Relaxed structures from a DFT study of a vacancy of In next to a vacancy of P in InP (F-43m)

They can include metastable forms, forms that only their symmetry keeps from distorting, and reference structures, such as a clean host or a free molecule. Many lattices were held, and may come from another functional. Learned potentials proposed many of the starting structures, and made any amorphous part.

A supercell with the defect (107 In and 107 P atoms, charge +1, net moment 1 μB), relaxed in HSE06:
214
Lattice="0 0 17.7201 0 17.7203 0 -17.7203 0 0" pbc="T T T"
In -14.814 2.936 0.017
In -2.98 2.93 0.024
In -5.867 5.932 0.013
In -0.013 5.901 0.003
In -11.794 5.961 0.012
In -14.769 8.868 -0.001
In -5.889 11.827 0
In -2.97 14.759 0.001
In -8.716 14.798 0.101
In -5.971 17.597 0.146
P -13.307 4.455 1.446
P -10.302 13.275 1.442
P -16.279 1.474 1.477
P -4.461 1.462 1.487
P -7.331 4.44 1.544
P -1.486 4.424 1.473
P -16.26 7.397 1.465
P -10.33 7.421 1.477
P -4.411 7.398 1.49
P -13.289 10.339 1.47
P -7.374 10.345 1.476
P -1.483 10.346 1.48
P -16.259 13.277 1.488
P -4.454 13.316 1.489
P -13.313 16.212 1.51
P -1.489 16.242 1.479
P -7.601 16.409 1.666
In -14.812 0.013 2.941
In -8.867 5.948 2.939
In -2.97 11.835 2.949
In -11.76 14.719 2.93
In -5.991 14.867 2.873
In -0.03 2.958 2.969
In -14.806 5.95 2.966
In -2.964 5.886 2.965
In -11.819 8.883 2.966
In -5.905 8.869 2.958
In -0.016 8.869 2.957
In -14.765 11.807 2.955
In -8.848 11.82 2.966
In -0.015 14.771 2.955
In -2.981 17.712 2.963
In -5.97 2.807 3.074
In -12.102 3.293 3.307
P -7.603 1.293 4.262
P -1.488 1.472 4.434
P -16.247 4.429 4.43
P -4.453 4.403 4.419
P -13.285 7.386 4.434
P -7.375 7.381 4.434
P -1.479 7.379 4.428
P -16.247 10.337 4.431
P -10.327 10.337 4.435
P -4.422 10.336 4.43
P -13.278 13.291 4.425
P -7.356 13.297 4.409
P -1.483 13.298 4.433
P -16.243 16.245 4.431
P -4.47 16.252 4.424
P -13.312 1.442 4.464
P -10.262 4.459 4.5
P -10.375 16.173 4.505
In -5.994 0.084 5.805
In -0.015 -0.001 5.905
In -8.717 2.855 5.876
In -2.97 2.951 5.916
In -5.893 5.894 5.913
In -0.006 5.913 5.913
In -14.771 8.866 5.912
In -8.844 8.867 5.907
In -2.949 8.863 5.907
In -11.8 11.815 5.912
In -5.898 11.823 5.897
In -0.003 11.824 5.904
In -14.753 14.772 5.904
In -8.79 14.751 5.927
In -2.982 14.788 5.887
In -11.761 0.025 5.957
In -14.805 2.964 5.952
In -11.804 5.947 5.95
P -16.259 1.464 7.397
P -10.302 1.51 7.399
P -4.454 1.46 7.36
P -13.285 4.434 7.389
P -7.38 4.434 7.39
P -1.476 4.429 7.383
P -16.244 7.387 7.385
P -10.318 7.405 7.402
P -4.424 7.387 7.383
P -13.287 10.34 7.383
P -7.373 10.34 7.382
P -1.47 10.34 7.382
P -16.238 13.299 7.378
P -10.324 13.293 7.383
P -4.424 13.293 7.383
P -1.482 16.242 7.377
P -13.279 16.251 7.384
P -7.353 16.267 7.378
In -2.969 0.004 8.837
In -5.89 2.953 8.846
In -5.898 14.777 8.85
In -0.004 14.77 8.85
In -11.801 2.958 8.865
In -0.011 2.956 8.865
In -14.771 5.912 8.862
In -8.847 5.906 8.861
In -2.951 5.91 8.86
In -11.813 8.871 8.865
In -5.9 8.862 8.858
In -0.001 8.865 8.86
In -14.768 11.817 8.856
In -8.847 11.814 8.859
In -2.951 11.818 8.855
In -11.802 14.765 8.858
In -14.766 17.718 8.865
In -8.848 17.708 8.851
P -13.289 1.479 10.331
P -7.374 1.474 10.325
P -1.483 1.469 10.325
P -16.246 4.432 10.334
P -10.33 4.439 10.336
P -4.424 4.43 10.335
P -13.29 7.388 10.334
P -7.377 7.386 10.337
P -1.471 7.386 10.336
P -16.242 10.338 10.333
P -10.328 10.338 10.333
P -4.423 10.336 10.333
P -13.287 13.292 10.329
P -7.373 13.293 10.329
P -1.469 13.292 10.331
P -16.247 16.244 10.333
P -10.328 16.241 10.333
P -4.422 16.245 10.333
In -14.769 2.954 11.803
In -8.838 2.961 11.788
In -2.944 2.954 11.806
In -11.811 5.912 11.803
In -5.897 5.909 11.81
In 0 5.91 11.814
In -14.769 8.862 11.811
In -8.847 8.868 11.807
In -2.95 8.862 11.811
In -11.814 11.807 11.801
In -5.898 11.816 11.81
In -0.001 11.813 11.809
In -14.771 14.763 11.805
In -8.844 14.767 11.805
In -2.947 14.768 11.808
In -11.819 17.707 11.791
In -5.905 17.715 11.804
In -0.015 17.714 11.805
P -16.261 1.486 13.277
P -10.329 1.474 13.252
P -4.411 1.46 13.276
P -13.29 4.433 13.289
P -7.377 4.423 13.294
P -1.472 4.43 13.292
P -16.242 7.384 13.292
P -10.341 7.397 13.278
P -4.424 7.384 13.291
P -13.29 10.335 13.287
P -7.377 10.334 13.289
P -1.471 10.335 13.288
P -16.244 13.29 13.288
P -10.316 13.271 13.268
P -4.423 13.293 13.288
P -13.285 16.241 13.289
P -7.376 16.242 13.294
P -1.479 16.247 13.297
In -8.867 0.014 14.728
In -11.792 2.941 14.713
In -5.867 2.941 14.741
In -8.842 5.944 14.731
In -11.802 14.724 14.727
In -14.806 17.708 14.725
In -0.013 2.95 14.774
In -14.77 5.908 14.768
In -2.952 5.906 14.769
In -11.812 8.867 14.765
In -5.896 8.863 14.765
In 0 8.86 14.765
In -14.77 11.811 14.762
In -8.846 11.812 14.769
In -2.949 11.813 14.763
In -5.893 14.763 14.782
In -0.006 14.761 14.762
In -2.965 17.707 14.787
P -7.33 1.409 16.237
P -13.306 1.505 16.222
P -16.244 4.428 16.247
P -10.36 4.448 16.229
P -13.291 7.386 16.244
P -1.473 7.383 16.245
P -16.245 10.336 16.243
P -10.331 10.333 16.236
P -4.424 10.335 16.245
P -13.284 13.287 16.242
P -7.38 13.286 16.242
P -1.477 13.292 16.246
P -16.246 16.245 16.245
P -10.262 16.177 16.219
P -1.488 1.477 16.251
P -4.429 4.424 16.251
P -7.376 7.381 16.251
P -4.452 16.255 16.27
In -8.503 3.258 17.417
In -12.103 17.366 17.383
In -8.838 8.884 17.713
In -2.945 8.867 17.718
In -11.801 11.808 17.716
In -0.01 11.809 17.715
In -14.805 14.724 17.709
In -0.03 17.704 17.715
